Relaxed surfaces of TiTa2C3 (P-3m1)

Miller indices refer to the conventional cell with roughly a = 3.1 Å, c = 7.7 Å. A slab's termination, or an adsorbate's site, needn't be the most stable one. Unless it was free, the lattice is the bulk crystal's, which may come from another functional.

A (10-12) slab (15 C, 10 Ta and 5 Ti atoms), relaxed in r2SCAN:
30
Lattice="3.1301 0 0 0 9.3702 0 0 0 23.7811" pbc="T T F"
C 0 3.124 7.411
C 0 9.347 7.438
C 0 6.243 7.463
Ta 1.565 1.536 7.578
Ta 1.565 4.711 7.601
Ti 1.565 7.781 7.598
C 1.565 1.55 9.646
Ta 0 3.128 9.736
C 1.565 4.694 9.663
Ti 0 6.249 9.741
C 1.565 7.767 9.671
Ta 0 9.322 9.695
Ta 1.565 1.558 11.877
C 0 3.128 11.905
Ti 1.565 4.665 11.891
C 0 6.202 11.876
Ta 1.565 7.772 11.904
C 0 9.35 11.891
Ti 0 3.081 14.04
Ta 0 6.202 14.045
Ta 0 0.009 14.086
C 1.565 1.563 14.11
C 1.565 4.636 14.118
C 1.565 7.78 14.135
Ti 1.565 1.549 16.183
Ta 1.565 4.619 16.18
Ta 1.565 7.794 16.203
C 0 3.087 16.318
C 0 9.353 16.343
C 0 6.206 16.371
